Relaxed structures from a DFT study of Cl at the coincidence interface of Cu(001) with TiN(001)

They can include metastable forms and reference structures, such as a clean host or a free molecule. Learned potentials proposed many of the starting structures, and made any amorphous part.

A slab (ClCu104N36Ti36), relaxed in r2SCAN with the first 31 atoms held:
177
Lattice="-7.5849 5.0566 0 -5.0566 -7.5849 0 0 0 35.75" pbc="T T F"
Ti -5.434 -5.484 12.796
N -3.381 -5.057 12.801
Ti -8.009 -3.838 12.8
Ti -3.754 -2.96 12.795
Ti -10.541 -2.147 12.797
Ti -6.322 -1.265 12.835
Ti -2.104 -0.383 12.797
N -0.001 -0.001 12.756
Ti -8.89 0.43 12.795
Ti -4.635 1.309 12.8
N -2.529 1.681 12.799
N -9.263 2.527 12.801
Ti -7.211 2.954 12.796
N -5.06 3.374 12.799
N -5.921 -3.395 12.881
N -8.451 -1.667 12.879
N -4.193 -0.863 12.879
N -6.724 0.865 12.881
Cu -6.232 -3.709 14.977
Cu -8.767 -1.352 14.977
Cu -3.877 -1.178 14.977
Cu -6.413 1.179 14.977
Cu -6.346 -6.317 15.24
Cu -1.272 -1.289 15.243
Cu -11.373 -1.241 15.243
Cu -6.299 3.787 15.24
Cu -8.835 -3.83 15.317
Cu -3.756 -3.778 15.316
Cu -8.888 1.248 15.316
Cu -3.809 1.3 15.317
Cu -6.322 -1.265 15.42
Cl -0.003 -0.002 4.074
Ti -0.002 0 6.416
N -5.485 -5.457 6.542
N -8.008 -3.79 6.508
N -3.797 -2.95 6.508
N -10.515 -2.102 6.542
N -6.323 -1.265 6.52
N -2.131 -0.427 6.543
N -8.848 0.42 6.508
N -4.638 1.261 6.508
N -7.16 2.927 6.542
Ti -7.585 -5.898 6.642
Ti -1.689 -2.526 6.642
Ti -10.956 -0.003 6.642
Ti -5.061 3.369 6.642
Ti -5.899 -3.366 6.664
Ti -8.423 -1.689 6.664
Ti -4.223 -0.841 6.664
Ti -6.746 0.836 6.664
Ti -5.472 -5.511 8.649
N -3.37 -5.057 8.601
N -5.899 -3.376 8.628
N -1.69 -2.529 8.601
Ti -10.568 -2.118 8.649
N -8.433 -1.689 8.628
N -4.212 -0.841 8.628
Ti -2.078 -0.412 8.649
N -0.002 -0.001 8.565
N -6.747 0.846 8.628
N -2.531 1.688 8.602
Ti -7.174 2.981 8.649
N -5.058 3.368 8.602
Ti -8.003 -3.788 8.658
Ti -3.8 -2.944 8.659
Ti -6.323 -1.265 8.681
Ti -8.845 0.414 8.658
Ti -4.643 1.258 8.658
Ti -5.904 -3.366 10.73
Ti -1.688 -2.526 10.704
Ti -8.424 -1.684 10.732
Ti -4.222 -0.846 10.732
Ti -10.957 -0.004 10.704
Ti -0.002 0 10.725
Ti -6.742 0.836 10.731
Ti -2.528 1.685 10.705
Ti -5.061 3.37 10.705
N -5.476 -5.479 10.763
N -8.007 -3.792 10.776
N -3.795 -2.95 10.774
N -10.536 -2.111 10.764
N -6.323 -1.265 10.805
N -2.11 -0.419 10.764
N -8.85 0.42 10.774
N -4.638 1.263 10.777
N -7.169 2.949 10.763
Cu -7.554 -5.035 16.999
Cu -5.082 -5.043 16.962
Cu -7.584 -2.553 16.998
Cu -10.1 -2.506 16.962
Cu -5.033 -2.526 16.999
Cu -2.551 -2.497 17.001
Cu -10.094 -0.032 17.002
Cu -7.612 -0.004 16.998
Cu -5.061 0.024 17.002
Cu -2.545 -0.024 16.963
Cu -0.003 -0.001 16.988
Cu -7.564 2.513 16.961
Cu -5.091 2.505 17
Cu -6.325 -6.326 18.771
Cu -8.862 -3.796 18.776
Cu -6.312 -3.788 18.788
Cu -3.791 -3.805 18.777
Cu -11.386 -1.261 18.769
Cu -8.847 -1.275 18.788
Cu -6.324 -1.266 18.784
Cu -3.797 -1.256 18.791
Cu -1.26 -1.269 18.773
Cu -8.855 1.276 18.777
Cu -6.335 1.259 18.789
Cu -3.781 1.269 18.778
Cu -6.32 3.798 18.769
Cu -5.057 -7.583 20.568
Cu -7.583 -5.052 20.571
Cu -5.059 -5.063 20.57
Cu -10.124 -2.524 20.567
Cu -7.59 -2.534 20.576
Cu -5.052 -2.531 20.574
Cu -2.533 -2.53 20.574
Cu -10.114 -0.004 20.57
Cu -7.596 0 20.573
Cu -5.057 0.007 20.567
Cu -2.523 -0.003 20.57
Cu -7.584 2.534 20.571
Cu -5.061 2.529 20.568
Cu -6.323 -1.261 22.344
Cu -3.79 1.268 22.349
Cu -6.323 -6.32 22.363
Cu -8.859 -3.791 22.354
Cu -6.321 -3.792 22.36
Cu -3.793 -3.799 22.364
Cu -11.382 -1.265 22.366
Cu -8.856 -1.269 22.365
Cu -3.794 -1.261 22.356
Cu -1.261 -1.265 22.357
Cu -8.852 1.266 22.356
Cu -6.322 1.265 22.353
Cu -6.323 3.794 22.363
Cu -7.601 -5.05 24.144
Cu -7.583 -2.528 24.141
Cu -5.059 -2.519 24.143
Cu -2.526 -2.524 24.145
Cu -7.583 0 24.14
Cu -5.057 0.011 24.141
Cu -2.534 0.003 24.142
Cu -7.58 2.521 24.147
Cu -5.065 -5.055 24.154
Cu -10.117 -2.54 24.156
Cu -10.112 -0.002 24.154
Cu -0.004 -0.003 24.155
Cu -5.06 2.524 24.154
Cu -6.337 -6.316 25.931
Cu -6.325 -3.788 25.936
Cu -3.794 -3.791 25.932
Cu -11.386 -1.27 25.93
Cu -8.851 -1.276 25.93
Cu -6.318 -1.252 25.928
Cu -3.79 -1.253 25.931
Cu -1.252 -1.264 25.935
Cu -8.849 1.254 25.939
Cu -8.875 -3.807 25.962
Cu -6.305 1.282 25.963
Cu -3.818 1.288 25.96
Cu -6.304 3.769 25.964
Cu -7.579 -5.054 27.65
Cu -5.083 -5.026 27.695
Cu -10.089 -2.524 27.675
Cu -7.572 -2.53 27.657
Cu -5.053 -2.521 27.666
Cu -2.537 -2.517 27.667
Cu -10.098 0.031 27.699
Cu -7.582 -0.007 27.66
Cu -5.059 -0.019 27.652
Cu -2.538 0.002 27.657
Cu -0.026 -0.023 27.685
Cu -7.616 2.514 27.656
Cu -11.391 -1.265 29.231

A slab (ClCu105N36Ti36), relaxed in r2SCAN with the first 31 atoms held:
178
Lattice="-7.5849 5.0566 0 -5.0566 -7.5849 0 0 0 35.75" pbc="T T F"
Ti -5.434 -5.484 12.796
N -3.381 -5.057 12.801
Ti -8.009 -3.838 12.8
Ti -3.754 -2.96 12.795
Ti -10.541 -2.147 12.797
Ti -6.322 -1.265 12.835
Ti -2.104 -0.383 12.797
N -0.001 -0.001 12.756
Ti -8.89 0.43 12.795
Ti -4.635 1.309 12.8
N -2.529 1.681 12.799
N -9.263 2.527 12.801
Ti -7.211 2.954 12.796
N -5.06 3.374 12.799
N -5.921 -3.395 12.881
N -8.451 -1.667 12.879
N -4.193 -0.863 12.879
N -6.724 0.865 12.881
Cu -6.232 -3.709 14.977
Cu -8.767 -1.352 14.977
Cu -3.877 -1.178 14.977
Cu -6.413 1.179 14.977
Cu -6.346 -6.317 15.24
Cu -1.272 -1.289 15.243
Cu -11.373 -1.241 15.243
Cu -6.299 3.787 15.24
Cu -8.835 -3.83 15.317
Cu -3.756 -3.778 15.316
Cu -8.888 1.248 15.316
Cu -3.809 1.3 15.317
Cu -6.322 -1.265 15.42
N -5.481 -5.48 6.497
N -8.009 -3.792 6.499
N -3.796 -2.951 6.499
N -10.537 -2.107 6.498
N -6.323 -1.265 6.51
N -2.108 -0.423 6.498
N -8.85 0.421 6.499
N -4.637 1.262 6.499
N -7.164 2.95 6.497
Ti -1.691 -2.53 6.649
Ti -10.954 0 6.648
Ti -0.002 -0.001 6.64
Ti -2.531 1.688 6.649
Ti -5.058 3.367 6.649
Ti -5.899 -3.368 6.661
Ti -8.425 -1.689 6.661
Ti -4.221 -0.842 6.661
Ti -6.746 0.838 6.661
N -3.371 -5.058 8.605
N -5.9 -3.369 8.628
N -1.689 -2.528 8.605
N -8.426 -1.688 8.628
N -4.219 -0.842 8.629
N -0.002 -0.001 8.594
N -6.745 0.839 8.628
N -2.53 1.686 8.606
N -5.059 3.369 8.606
Ti -5.478 -5.474 8.655
Ti -8.005 -3.792 8.66
Ti -3.796 -2.947 8.66
Ti -10.532 -2.109 8.656
Ti -6.323 -1.265 8.674
Ti -2.114 -0.421 8.656
Ti -8.85 0.417 8.66
Ti -4.64 1.262 8.66
Ti -7.167 2.944 8.655
Ti -5.904 -3.371 10.73
Ti -1.688 -2.526 10.706
Ti -8.428 -1.686 10.731
Ti -4.217 -0.844 10.731
Ti -10.957 -0.004 10.706
Ti -0.002 -0.001 10.709
Ti -6.742 0.841 10.73
Ti -2.529 1.686 10.708
Ti -5.059 3.369 10.707
N -5.477 -5.478 10.764
N -8.006 -3.791 10.775
N -3.797 -2.949 10.773
N -10.535 -2.11 10.765
N -6.323 -1.265 10.804
N -2.111 -0.42 10.765
N -8.849 0.419 10.773
N -4.639 1.261 10.775
N -7.169 2.948 10.764
Cu -7.555 -5.035 17.001
Cu -5.082 -5.042 16.963
Cu -7.584 -2.553 16.998
Cu -10.101 -2.506 16.962
Cu -5.034 -2.526 16.998
Cu -2.552 -2.497 17.002
Cu -10.094 -0.032 17
Cu -7.612 -0.003 16.998
Cu -5.062 0.024 17
Cu -2.546 -0.023 16.963
Cu -0.003 -0.001 16.989
Cu -7.564 2.514 16.962
Cu -5.092 2.506 17.002
Cu -6.327 -6.326 18.771
Cu -8.862 -3.796 18.777
Cu -6.314 -3.788 18.789
Cu -3.791 -3.804 18.777
Cu -11.386 -1.261 18.767
Cu -8.847 -1.275 18.788
Cu -6.324 -1.265 18.785
Cu -3.8 -1.254 18.79
Cu -1.262 -1.268 18.773
Cu -8.856 1.276 18.776
Cu -6.335 1.259 18.79
Cu -3.784 1.269 18.779
Cu -6.321 3.798 18.773
Cu -7.586 -5.053 20.574
Cu -5.063 -5.064 20.568
Cu -10.123 -2.524 20.568
Cu -7.591 -2.535 20.576
Cu -5.053 -2.532 20.573
Cu -2.534 -2.528 20.575
Cu -10.115 -0.003 20.569
Cu -7.597 0.001 20.574
Cu -5.06 0.007 20.572
Cu -2.524 -0.003 20.57
Cu -0.002 0.002 20.567
Cu -7.587 2.534 20.572
Cu -5.062 2.529 20.571
Cu -6.326 -1.266 22.346
Cu -6.32 -6.321 22.363
Cu -8.86 -3.788 22.358
Cu -6.321 -3.793 22.363
Cu -3.798 -3.803 22.359
Cu -11.382 -1.264 22.362
Cu -8.857 -1.266 22.364
Cu -3.798 -1.264 22.355
Cu -1.262 -1.261 22.361
Cu -8.857 1.266 22.357
Cu -6.327 1.266 22.356
Cu -3.791 1.265 22.353
Cu -6.325 3.799 22.362
Cu -7.59 -5.05 24.141
Cu -7.591 -2.522 24.149
Cu -5.057 -2.531 24.148
Cu -2.537 -2.535 24.14
Cu -7.594 -0.001 24.142
Cu -5.064 -0.003 24.139
Cu -2.533 -0.003 24.14
Cu -7.596 2.522 24.146
Cu -5.062 2.528 24.139
Cu -5.053 -7.578 24.166
Cu -5.051 -5.058 24.162
Cu -10.119 -2.518 24.162
Cu -10.116 -0.001 24.159
Cu -6.331 -6.322 25.928
Cu -8.861 -3.786 25.935
Cu -6.319 -3.796 25.936
Cu -6.327 -1.264 25.934
Cu -3.797 -1.264 25.934
Cu -1.271 -1.267 25.929
Cu -6.327 1.259 25.932
Cu -3.798 1.266 25.923
Cu -6.331 3.787 25.932
Cu -3.78 -3.803 25.975
Cu -11.364 -1.247 25.992
Cu -8.862 -1.247 25.975
Cu -8.863 1.256 25.964
Cu -5.127 -5.057 27.688
Cu -7.62 -5.048 27.667
Cu -10.116 -2.592 27.688
Cu -7.581 -2.538 27.663
Cu -5.068 -2.521 27.664
Cu -2.53 -2.461 27.679
Cu -7.528 -0.004 27.682
Cu -5.04 -0.006 27.669
Cu -2.54 0.027 27.671
Cu -0.041 -0.038 27.695
Cu -7.587 2.519 27.669
Cu -5.07 2.499 27.669
Cu -10.042 0.079 27.823
Cu -11.438 -1.317 29.262
Cl -10.054 0.085 30.206

A slab (ClCu105N36Ti36), relaxed in r2SCAN with the first 31 atoms held:
178
Lattice="-7.5849 5.0566 0 -5.0566 -7.5849 0 0 0 35.75" pbc="T T F"
Ti -5.434 -5.484 12.796
N -3.381 -5.057 12.801
Ti -8.009 -3.838 12.8
Ti -3.754 -2.96 12.795
Ti -10.541 -2.147 12.797
Ti -6.322 -1.265 12.835
Ti -2.104 -0.383 12.797
N -0.001 -0.001 12.756
Ti -8.89 0.43 12.795
Ti -4.635 1.309 12.8
N -2.529 1.681 12.799
N -9.263 2.527 12.801
Ti -7.211 2.954 12.796
N -5.06 3.374 12.799
N -5.921 -3.395 12.881
N -8.451 -1.667 12.879
N -4.193 -0.863 12.879
N -6.724 0.865 12.881
Cu -6.232 -3.709 14.977
Cu -8.767 -1.352 14.977
Cu -3.877 -1.178 14.977
Cu -6.413 1.179 14.977
Cu -6.346 -6.317 15.24
Cu -1.272 -1.289 15.243
Cu -11.373 -1.241 15.243
Cu -6.299 3.787 15.24
Cu -8.835 -3.83 15.317
Cu -3.756 -3.778 15.316
Cu -8.888 1.248 15.316
Cu -3.809 1.3 15.317
Cu -6.322 -1.265 15.42
N -5.481 -5.48 6.498
N -8.008 -3.792 6.499
N -3.796 -2.95 6.499
N -10.537 -2.107 6.498
N -6.323 -1.265 6.511
N -2.108 -0.423 6.498
N -8.85 0.421 6.499
N -4.637 1.262 6.5
N -7.164 2.95 6.497
Ti -1.691 -2.53 6.649
Ti -10.954 0 6.649
Ti -0.002 -0.001 6.64
Ti -2.531 1.688 6.649
Ti -5.058 3.367 6.649
Ti -5.899 -3.368 6.661
Ti -8.425 -1.689 6.661
Ti -4.22 -0.842 6.661
Ti -6.746 0.838 6.661
N -3.371 -5.058 8.605
N -5.9 -3.369 8.628
N -1.689 -2.528 8.605
N -8.426 -1.687 8.629
N -4.219 -0.842 8.629
N -0.002 -0.001 8.594
N -6.745 0.839 8.628
N -2.53 1.686 8.606
N -5.059 3.369 8.606
Ti -5.478 -5.474 8.655
Ti -8.005 -3.792 8.66
Ti -3.796 -2.947 8.66
Ti -10.532 -2.11 8.656
Ti -6.323 -1.265 8.674
Ti -2.114 -0.421 8.656
Ti -8.85 0.418 8.66
Ti -4.64 1.262 8.66
Ti -7.167 2.944 8.655
Ti -5.904 -3.371 10.73
Ti -1.688 -2.526 10.706
Ti -8.428 -1.686 10.731
Ti -4.218 -0.844 10.731
Ti -10.957 -0.004 10.706
Ti -0.002 -0.001 10.709
Ti -6.742 0.841 10.73
Ti -2.529 1.686 10.707
Ti -5.06 3.37 10.707
N -5.477 -5.478 10.764
N -8.006 -3.791 10.775
N -3.797 -2.949 10.773
N -10.535 -2.11 10.765
N -6.323 -1.265 10.804
N -2.111 -0.419 10.766
N -8.849 0.419 10.773
N -4.639 1.261 10.776
N -7.169 2.948 10.764
Cu -7.553 -5.035 16.997
Cu -5.081 -5.043 16.963
Cu -7.584 -2.554 16.997
Cu -10.101 -2.506 16.963
Cu -5.034 -2.527 16.999
Cu -2.552 -2.496 17
Cu -10.093 -0.033 17.001
Cu -7.612 -0.003 16.998
Cu -5.061 0.024 17.001
Cu -2.545 -0.024 16.964
Cu -0.003 -0.001 16.99
Cu -7.564 2.513 16.962
Cu -5.092 2.505 17
Cu -6.326 -6.327 18.772
Cu -8.862 -3.798 18.776
Cu -6.314 -3.789 18.788
Cu -3.79 -3.805 18.777
Cu -11.385 -1.262 18.77
Cu -8.846 -1.275 18.787
Cu -6.324 -1.266 18.78
Cu -3.799 -1.256 18.79
Cu -1.261 -1.27 18.773
Cu -8.856 1.277 18.777
Cu -6.334 1.259 18.79
Cu -3.782 1.27 18.778
Cu -6.32 3.798 18.772
Cu -7.584 -5.054 20.573
Cu -5.061 -5.062 20.569
Cu -10.121 -2.525 20.568
Cu -7.59 -2.533 20.575
Cu -5.055 -2.533 20.572
Cu -2.535 -2.529 20.574
Cu -10.113 -0.005 20.569
Cu -7.595 0 20.571
Cu -5.059 0.004 20.569
Cu -2.525 -0.003 20.57
Cu -0.001 0.001 20.568
Cu -7.584 2.533 20.573
Cu -5.061 2.527 20.57
Cu -6.325 -1.264 22.344
Cu -3.792 1.264 22.349
Cu -6.323 -6.321 22.362
Cu -8.855 -3.793 22.352
Cu -6.323 -3.795 22.363
Cu -3.793 -3.799 22.358
Cu -11.38 -1.262 22.361
Cu -8.855 -1.265 22.369
Cu -3.795 -1.267 22.359
Cu -1.265 -1.266 22.355
Cu -8.855 1.264 22.352
Cu -6.322 1.265 22.359
Cu -6.321 3.794 22.362
Cu -7.583 -2.532 24.143
Cu -5.058 -2.525 24.139
Cu -7.587 -0.001 24.14
Cu -5.061 0 24.139
Cu -2.539 -0.003 24.14
Cu -0.005 -0.002 24.145
Cu -7.588 2.518 24.142
Cu -7.599 -5.059 24.152
Cu -5.064 -5.05 24.15
Cu -10.109 -2.529 24.151
Cu -2.526 -2.532 24.153
Cu -10.117 0.008 24.161
Cu -5.053 2.528 24.15
Cu -6.329 -6.321 25.92
Cu -11.381 -1.26 25.914
Cu -6.323 -1.266 25.919
Cu -1.262 -1.264 25.924
Cu -6.32 3.792 25.92
Cu -8.839 -3.771 25.96
Cu -6.321 -3.785 25.957
Cu -3.811 -3.774 25.955
Cu -8.838 -1.265 25.956
Cu -3.808 -1.265 25.952
Cu -8.841 1.24 25.96
Cu -6.325 1.248 25.951
Cu -3.815 1.246 25.952
Cu -7.605 -5.088 27.669
Cu -5.1 -5.061 27.691
Cu -7.609 -2.573 27.735
Cu -5.016 -2.554 27.732
Cu -10.122 -2.54 27.691
Cu -2.498 -2.518 27.667
Cu -10.131 0.024 27.698
Cu -7.616 0.033 27.734
Cu -5.024 0.038 27.732
Cu -2.515 -0.009 27.665
Cu -0.025 -0.024 27.686
Cu -7.577 2.543 27.664
Cu -5.062 2.548 27.667
Cu -11.403 -1.269 29.25
Cl -6.328 -1.264 29.37

A slab (ClCu105N36Ti36), relaxed in r2SCAN with the first 31 atoms held:
178
Lattice="-7.5849 5.0566 0 -5.0566 -7.5849 0 0 0 35.75" pbc="T T F"
Ti -5.434 -5.484 12.796
N -3.381 -5.057 12.801
Ti -8.009 -3.838 12.8
Ti -3.754 -2.96 12.795
Ti -10.541 -2.147 12.797
Ti -6.322 -1.265 12.835
Ti -2.104 -0.383 12.797
N -0.001 -0.001 12.756
Ti -8.89 0.43 12.795
Ti -4.635 1.309 12.8
N -2.529 1.681 12.799
N -9.263 2.527 12.801
Ti -7.211 2.954 12.796
N -5.06 3.374 12.799
N -5.921 -3.395 12.881
N -8.451 -1.667 12.879
N -4.193 -0.863 12.879
N -6.724 0.865 12.881
Cu -6.232 -3.709 14.977
Cu -8.767 -1.352 14.977
Cu -3.877 -1.178 14.977
Cu -6.413 1.179 14.977
Cu -6.346 -6.317 15.24
Cu -1.272 -1.289 15.243
Cu -11.373 -1.241 15.243
Cu -6.299 3.787 15.24
Cu -8.835 -3.83 15.317
Cu -3.756 -3.778 15.316
Cu -8.888 1.248 15.316
Cu -3.809 1.3 15.317
Cu -6.322 -1.265 15.42
N -5.481 -5.48 6.497
N -8.009 -3.792 6.499
N -3.796 -2.95 6.499
N -10.537 -2.107 6.498
N -6.323 -1.265 6.51
N -2.108 -0.423 6.498
N -8.85 0.421 6.499
N -4.637 1.262 6.5
N -7.165 2.95 6.497
Ti -1.691 -2.53 6.649
Ti -10.955 0 6.649
Ti -0.002 -0.001 6.641
Ti -2.531 1.688 6.649
Ti -5.058 3.367 6.649
Ti -5.899 -3.368 6.661
Ti -8.425 -1.688 6.661
Ti -4.22 -0.841 6.661
Ti -6.746 0.838 6.661
N -3.371 -5.058 8.605
N -5.9 -3.369 8.628
N -1.689 -2.528 8.605
N -8.426 -1.687 8.629
N -4.219 -0.842 8.629
N -0.002 -0.001 8.594
N -6.745 0.839 8.628
N -2.53 1.686 8.606
N -5.059 3.369 8.606
Ti -5.478 -5.474 8.655
Ti -8.005 -3.792 8.66
Ti -3.796 -2.947 8.66
Ti -10.532 -2.109 8.656
Ti -6.323 -1.265 8.675
Ti -2.113 -0.421 8.656
Ti -8.85 0.418 8.66
Ti -4.64 1.262 8.66
Ti -7.167 2.944 8.655
Ti -5.904 -3.371 10.73
Ti -1.688 -2.526 10.706
Ti -8.428 -1.686 10.732
Ti -4.217 -0.844 10.732
Ti -10.957 -0.004 10.706
Ti -0.002 -0.001 10.709
Ti -6.742 0.841 10.73
Ti -2.529 1.685 10.707
Ti -5.06 3.37 10.707
N -5.477 -5.478 10.764
N -8.006 -3.791 10.775
N -3.797 -2.949 10.773
N -10.535 -2.11 10.765
N -6.323 -1.265 10.804
N -2.111 -0.419 10.765
N -8.849 0.419 10.773
N -4.639 1.261 10.776
N -7.169 2.948 10.764
Cu -7.554 -5.034 16.998
Cu -5.081 -5.043 16.961
Cu -7.584 -2.553 17
Cu -10.101 -2.506 16.963
Cu -5.035 -2.527 16.999
Cu -2.552 -2.498 17.001
Cu -10.094 -0.032 17.003
Cu -7.612 -0.004 16.998
Cu -5.062 0.025 17.001
Cu -2.545 -0.023 16.963
Cu -0.002 -0.001 16.991
Cu -7.563 2.514 16.96
Cu -5.091 2.506 17.003
Cu -6.326 -6.326 18.77
Cu -8.862 -3.796 18.778
Cu -6.314 -3.79 18.788
Cu -3.793 -3.805 18.777
Cu -11.386 -1.262 18.77
Cu -8.848 -1.275 18.789
Cu -6.324 -1.265 18.783
Cu -3.799 -1.254 18.787
Cu -1.261 -1.27 18.772
Cu -8.854 1.276 18.778
Cu -6.336 1.26 18.79
Cu -3.782 1.269 18.779
Cu -6.32 3.797 18.772
Cu -7.585 -5.055 20.573
Cu -5.06 -5.064 20.569
Cu -10.123 -2.525 20.569
Cu -7.588 -2.535 20.576
Cu -5.053 -2.531 20.572
Cu -2.537 -2.53 20.572
Cu -10.115 -0.002 20.57
Cu -7.596 -0.002 20.573
Cu -5.057 0.006 20.57
Cu -2.523 -0.005 20.569
Cu -0.004 0.001 20.568
Cu -7.585 2.535 20.574
Cu -5.061 2.526 20.571
Cu -6.323 -6.321 22.361
Cu -8.856 -3.793 22.353
Cu -6.32 -3.795 22.356
Cu -3.797 -3.8 22.366
Cu -11.383 -1.263 22.362
Cu -8.854 -1.266 22.363
Cu -6.326 -1.262 22.35
Cu -3.797 -1.264 22.353
Cu -1.264 -1.267 22.361
Cu -8.854 1.267 22.352
Cu -6.327 1.263 22.353
Cu -3.789 1.265 22.356
Cu -6.325 3.794 22.362
Cu -10.115 -2.53 24.145
Cu -7.578 -2.53 24.141
Cu -5.06 -2.526 24.141
Cu -2.531 -2.526 24.143
Cu -7.592 0.005 24.15
Cu -5.062 0 24.139
Cu -2.534 0 24.14
Cu -5.058 2.518 24.14
Cu -5.07 -5.059 24.163
Cu -7.586 -5.048 24.154
Cu -10.116 0.007 24.15
Cu -0.011 -0.004 24.151
Cu -7.586 2.517 24.154
Cu -8.857 -3.787 25.925
Cu -11.385 -1.265 25.915
Cu -8.853 -1.264 25.922
Cu -3.796 -1.262 25.92
Cu -6.324 3.788 25.921
Cu -6.345 -6.337 25.955
Cu -6.302 -3.78 25.961
Cu -3.798 -3.779 25.956
Cu -6.31 -1.264 25.951
Cu -1.278 -1.264 25.956
Cu -6.31 1.242 25.953
Cu -8.874 1.277 25.96
Cu -3.796 1.251 25.951
Cu -5.088 -5.07 27.698
Cu -7.6 -5.023 27.669
Cu -5.095 -2.558 27.734
Cu -10.096 -2.55 27.69
Cu -7.604 -2.519 27.663
Cu -2.491 -2.549 27.732
Cu -10.108 -0.005 27.692
Cu -7.611 -0.004 27.669
Cu -5.1 0.038 27.734
Cu -2.507 0.045 27.738
Cu -7.56 2.513 27.669
Cu -5.054 2.544 27.662
Cu -7.586 5.017 27.69
Cu -11.383 -1.284 29.251
Cl -3.806 -1.258 29.371
